Relaxed structures: Fm-3m Cs2GeF6(111) on Fm-3m SrCl2(111)

4 cells of Cs2GeF6(111) on 7 of SrCl2(111), with [10-1] along [2-31]; the film is strained by +4.2% and +4.2% in the plane and −3.0% along its normal. The learned potential PET-MAD placed the film on the substrate, for up to three pairs of terminations. DFT then relaxed up to 6 Å on each side of the interface, with the rest of the substrate held and the rest of the film rigid, and the same atoms of each slab alone.

The interface (70 Cl, 32 Cs, 96 F, 16 Ge and 35 Sr atoms), relaxed in r2SCAN+rVV10:
249
Lattice="-2.4615 12.7903 0 -9.846 -8.5269 0 0 0 51.84" pbc="T T F"
Cl -9.844 -2.839 6.772
Cl -4.921 -2.839 6.772
Cl -7.383 1.424 6.772
Cl -2.46 1.424 6.772
Cl -9.844 5.687 6.772
Cl -4.921 5.687 6.772
Cl -2.46 9.951 6.772
Sr -9.848 -5.687 7.874
Sr -7.387 -1.424 7.874
Sr -2.464 -1.424 7.874
Sr -9.848 2.84 7.874
Sr -4.925 2.84 7.874
Sr -7.387 7.103 7.874
Sr -2.464 7.103 7.874
Cl -7.384 -4.263 8.874
Cl -9.845 0.001 8.874
Cl -4.922 0.001 8.874
Cl 0.001 0.001 8.874
Cl -7.384 4.264 8.874
Cl -2.461 4.264 8.874
Cl -4.922 8.528 8.874
Cl -9.848 -5.685 10.872
Cl -7.386 -1.422 10.872
Cl -2.463 -1.422 10.872
Cl -9.848 2.842 10.872
Cl -4.925 2.842 10.872
Cl -7.386 7.105 10.872
Cl -2.463 7.105 10.872
Sr -7.385 -4.263 11.871
Sr -9.846 0 11.871
Sr -4.923 0 11.871
Sr 0 0 11.871
Sr -7.385 4.263 11.871
Sr -2.462 4.263 11.871
Sr -4.923 8.527 11.871
Cl -9.846 -2.842 12.876
Cl -4.923 -2.842 12.876
Cl -7.385 1.421 12.876
Cl -2.462 1.421 12.876
Cl -9.846 5.685 12.876
Cl -4.923 5.685 12.876
Cl -2.462 9.948 12.876
Cl -7.385 -4.263 14.886
Cl -9.846 0 14.886
Cl -4.923 0 14.886
Cl 0 0 14.886
Cl -7.385 4.263 14.886
Cl -2.462 4.263 14.886
Cl -4.923 8.527 14.886
Sr -9.846 -2.842 15.891
Sr -4.923 -2.842 15.891
Sr -7.385 1.421 15.891
Sr -2.462 1.421 15.891
Sr -9.846 5.685 15.891
Sr -4.923 5.685 15.891
Sr -2.462 9.948 15.891
Cl -9.846 -5.685 16.896
Cl -7.385 -1.421 16.896
Cl -2.462 -1.421 16.896
Cl -9.846 2.842 16.896
Cl -4.923 2.842 16.896
Cl -7.385 7.106 16.896
Cl -2.462 7.106 16.896
Cl -9.846 -2.842 18.906
Cl -4.923 -2.842 18.906
Cl -7.385 1.421 18.906
Cl -2.462 1.421 18.906
Cl -9.846 5.685 18.906
Cl -4.923 5.685 18.906
Cl -2.462 9.948 18.906
Sr -9.846 -5.685 19.911
Sr -7.385 -1.421 19.911
Sr -2.462 -1.421 19.911
Sr -9.846 2.842 19.911
Sr -4.923 2.842 19.911
Sr -7.385 7.106 19.911
Sr -2.462 7.106 19.911
Cl -7.38 -4.261 20.904
Cl -9.852 0.011 20.931
Cl -4.93 -0.012 20.926
Cl -12.303 4.264 20.905
Cl -7.379 4.257 20.936
Cl -2.463 4.26 20.888
Cl -4.925 8.524 20.908
Cl -9.837 -5.685 22.881
Cl -7.429 -1.419 22.923
Cl -2.452 -1.43 22.897
Cl -4.918 2.808 22.914
Cl -9.833 2.859 22.939
Cl -7.374 7.084 22.909
Cl -2.463 7.107 22.895
Sr -2.461 4.211 23.824
Sr -9.811 -8.496 23.872
Sr -7.415 -4.232 23.864
Sr -4.896 -0.057 23.924
Sr -9.909 -0.007 23.945
Sr -4.928 8.514 23.895
Sr -7.347 4.277 23.963
Cl -4.947 -2.904 24.943
Cl -7.383 1.397 24.923
Cl -9.929 -2.873 25.009
Cl -2.437 1.365 24.981
Cl -9.806 5.75 24.999
Cl -4.827 5.668 24.972
Cl -2.517 10.011 24.98
F -9.038 -7.363 28.003
F -9.345 -4.79 27.993
F -3.972 -3.064 28.05
F -6.449 -2.235 28.041
F -10.17 -0.848 27.983
F -4.517 -0.53 27.96
F -10.667 1.672 28.038
F -1.57 2.182 28.048
F -5.211 3.42 28.008
F -7.648 4.239 27.951
Cs -2.521 5.245 27.994
Cs -8.648 7.34 28.018
F -2.783 8.479 28.006
Cs -3.791 11.617 27.999
F -5.737 5.973 28.057
Cs -7.459 0.932 28.226
Ge -9.914 -6.157 29.012
Ge -4.97 -1.923 29.014
Ge -11.169 0.245 29.01
Ge -6.212 4.528 29.008
F -8.435 -5.962 30.055
F -5.436 -3.297 30.11
F -3.521 -1.591 30.06
F -5.926 -0.797 30.079
F -9.736 0.508 30.104
F -0.614 1.012 30.096
F -6.702 3.125 30.059
F -0.947 3.549 30.087
F -4.78 4.802 30.095
F -7.221 5.602 30.073
F -1.79 7.355 30.051
F -2.3 9.868 30.08
Cs -8.684 -2.626 30.191
Cs -3.746 1.671 30.191
Cs -9.929 3.803 30.191
Cs -4.979 8.053 30.219
Cs -9.91 -6.162 32.824
Cs -4.987 -1.898 32.824
Cs -11.141 0.233 32.824
Cs -6.218 4.497 32.824
F -7.743 -3.767 32.951
F -10.147 -2.842 32.951
F -8.145 -1.223 32.951
F -2.82 0.496 32.951
F -5.224 1.421 32.951
F -8.974 2.628 32.951
F -3.222 3.04 32.951
F -11.378 3.553 32.951
F -9.376 5.172 32.951
F -4.051 6.891 32.951
F -6.455 7.816 32.951
F -4.453 9.436 32.951
Ge -8.678 -2.611 33.992
Ge -3.755 1.652 33.992
Ge -9.909 3.784 33.992
Ge -4.986 8.047 33.992
F -9.213 -3.999 35.034
F -7.208 -2.381 35.034
F -9.613 -1.455 35.033
F -4.29 0.264 35.034
F -2.285 1.882 35.034
F -10.444 2.396 35.034
F -4.69 2.809 35.033
F -8.439 4.014 35.034
F -10.844 4.941 35.033
F -5.521 6.659 35.034
F -3.516 8.278 35.034
F -5.921 9.204 35.033
Cs -7.449 0.943 35.159
Cs -2.526 5.207 35.159
Cs -8.68 7.338 35.159
Cs -3.757 11.602 35.159
Cs -8.68 -2.609 37.775
Cs -3.756 1.655 37.775
Cs -9.91 3.786 37.775
Cs -4.987 8.05 37.775
F -7.686 -5.684 37.902
F -5.683 -4.065 37.902
F -2.763 -1.421 37.902
F -6.513 -0.214 37.902
F -0.76 0.198 37.902
F -8.916 0.711 37.902
F -6.914 2.33 37.902
F -1.59 4.049 37.902
F -3.993 4.974 37.902
F -7.743 6.181 37.902
F -1.991 6.593 37.902
F -2.82 10.444 37.902
Ge -7.447 0.942 38.943
Ge -2.524 5.205 38.943
Ge -8.678 7.337 38.943
Ge -3.755 11.6 38.943
F -7.152 -4.297 39.983
F -7.982 -0.446 39.984
F -2.229 -0.033 39.983
F -5.978 1.172 39.984
F -8.382 2.098 39.983
F -3.059 3.817 39.984
F -1.055 5.435 39.984
F -9.213 5.949 39.984
F -3.459 6.362 39.983
F -7.208 7.567 39.984
F -4.29 10.212 39.984
F -2.285 11.83 39.984
Cs -9.911 -6.162 40.11
Cs -4.988 -1.899 40.11
Cs -11.141 0.233 40.11
Cs -6.218 4.496 40.11
Cs -7.451 0.941 42.728
Cs -2.528 5.204 42.728
Cs -8.682 7.336 42.728
Cs -3.759 11.6 42.728
F -8.967 -7.299 42.898
F -9.39 -4.776 42.896
F -4.045 -3.036 42.898
F -6.443 -2.135 42.895
F -10.198 -0.904 42.898
F -4.467 -0.512 42.896
F -10.62 1.62 42.896
F -1.52 2.128 42.895
F -5.275 3.36 42.898
F -7.673 4.26 42.895
F -5.697 5.883 42.896
F -2.751 8.523 42.895
Ge -9.909 -6.161 43.956
Ge -4.986 -1.897 43.956
Ge -11.14 0.234 43.956
Ge -6.217 4.498 43.956
F -8.434 -5.918 44.962
F -5.512 -3.297 44.962
Cs -8.678 -2.609 45.02
F -3.511 -1.654 44.962
F -5.933 -0.741 44.962
F -9.664 0.477 44.962
F -0.589 0.967 44.962
Cs -3.755 1.654 45.02
F -6.743 3.098 44.962
F -1.01 3.523 44.962
Cs -9.908 3.786 45.02
F -4.741 4.741 44.962
F -7.164 5.654 44.962
F -1.82 7.362 44.962
Cs -4.985 8.049 45.02
F -2.241 9.918 44.962

The strained slab of Fm-3m Cs2GeF6(111) alone (32 Cs, 96 F and 16 Ge atoms), relaxed in r2SCAN+rVV10:
144
Lattice="-2.4615 12.7903 0 -9.846 -8.5269 0 0 0 30.24" pbc="T T F"
F -8.948 -7.308 6.639
F -9.416 -4.761 6.638
F -4.017 -3.036 6.639
F -6.462 -2.185 6.641
F -10.17 -0.906 6.64
F -4.503 -0.493 6.638
Cs -7.453 0.939 6.612
F -10.657 1.637 6.638
F -1.541 2.088 6.641
F -5.249 3.358 6.639
F -7.694 4.208 6.641
Cs -2.531 5.201 6.614
F -5.736 5.901 6.638
Cs -8.683 7.335 6.614
F -2.769 8.471 6.641
Cs -3.759 11.597 6.614
Ge -9.916 -6.168 7.641
Ge -4.993 -1.904 7.641
Ge -11.146 0.226 7.641
Ge -6.225 4.49 7.642
F -8.463 -5.901 8.703
F -5.477 -3.298 8.705
F -3.542 -1.627 8.703
F -5.956 -0.787 8.705
F -9.696 0.504 8.703
F -0.564 0.969 8.706
F -6.708 3.096 8.706
F -1.026 3.483 8.705
F -4.774 4.768 8.703
F -7.189 5.607 8.705
F -1.784 7.359 8.706
F -2.265 9.87 8.705
Cs -8.683 -2.616 8.847
Cs -3.761 1.648 8.847
Cs -9.915 3.779 8.847
Cs -4.991 8.043 8.847
Cs -9.908 -6.171 11.475
Cs -4.985 -1.908 11.475
Cs -11.138 0.224 11.475
Cs -6.215 4.487 11.475
F -7.741 -3.777 11.603
F -10.144 -2.852 11.603
F -8.142 -1.232 11.602
F -2.818 0.487 11.603
F -5.221 1.412 11.603
F -8.971 2.619 11.603
F -3.219 3.031 11.602
F -11.375 3.543 11.603
F -9.373 5.163 11.602
F -4.048 6.882 11.603
F -6.452 7.807 11.603
F -4.45 9.426 11.602
Ge -8.676 -2.62 12.643
Ge -3.753 1.643 12.643
Ge -9.906 3.775 12.643
Ge -4.983 8.038 12.643
F -9.21 -4.009 13.685
F -7.206 -2.39 13.685
F -9.61 -1.464 13.684
F -4.287 0.255 13.685
F -2.283 1.873 13.685
F -10.441 2.387 13.685
F -4.687 2.799 13.684
F -8.437 4.005 13.685
F -10.841 4.931 13.684
F -5.518 6.65 13.685
F -3.514 8.268 13.685
F -5.918 9.195 13.684
Cs -7.447 0.934 13.811
Cs -2.524 5.197 13.811
Cs -8.677 7.329 13.811
Cs -3.754 11.592 13.811
Cs -8.677 -2.618 16.426
Cs -3.754 1.645 16.426
Cs -9.908 3.777 16.426
Cs -4.985 8.04 16.426
F -7.683 -5.694 16.553
F -5.681 -4.075 16.553
F -2.76 -1.43 16.553
F -6.51 -0.224 16.553
F -0.758 0.189 16.553
F -8.914 0.701 16.553
F -6.912 2.321 16.553
F -1.587 4.04 16.553
F -3.991 4.965 16.553
F -7.741 6.171 16.553
F -1.989 6.584 16.553
F -2.818 10.435 16.553
Ge -7.445 0.932 17.594
Ge -2.522 5.196 17.594
Ge -8.675 7.328 17.594
Ge -3.752 11.591 17.594
F -7.149 -4.306 18.634
F -7.98 -0.456 18.636
F -2.226 -0.043 18.634
F -5.975 1.163 18.636
F -8.38 2.089 18.634
F -3.057 3.808 18.636
F -1.052 5.426 18.636
F -9.21 5.939 18.636
F -3.457 6.352 18.634
F -7.206 7.558 18.636
F -4.287 10.203 18.636
F -2.283 11.821 18.636
Cs -9.908 -6.172 18.761
Cs -4.985 -1.908 18.761
Cs -11.139 0.223 18.761
Cs -6.216 4.487 18.761
Cs -7.449 0.932 21.38
Cs -2.526 5.195 21.38
Cs -8.679 7.327 21.38
Cs -3.756 11.59 21.38
F -8.965 -7.308 21.549
F -9.387 -4.785 21.547
F -4.042 -3.045 21.549
F -6.44 -2.145 21.546
F -10.196 -0.913 21.549
F -4.464 -0.522 21.547
F -10.618 1.61 21.547
F -1.517 2.119 21.546
F -5.273 3.35 21.549
F -7.671 4.25 21.546
F -5.695 5.874 21.547
F -2.748 8.514 21.546
Ge -9.907 -6.17 22.608
Ge -4.984 -1.907 22.608
Ge -11.138 0.225 22.608
Ge -6.215 4.488 22.608
F -8.431 -5.927 23.613
F -5.51 -3.306 23.613
F -3.508 -1.664 23.613
F -5.93 -0.75 23.613
F -9.662 0.468 23.613
F -0.587 0.957 23.613
F -6.74 3.089 23.613
F -1.007 3.513 23.613
F -4.739 4.731 23.613
F -7.161 5.645 23.613
F -1.817 7.353 23.613
F -2.238 9.908 23.613
Cs -8.675 -2.619 23.671
Cs -3.752 1.645 23.671
Cs -9.906 3.777 23.671
Cs -4.983 8.04 23.671
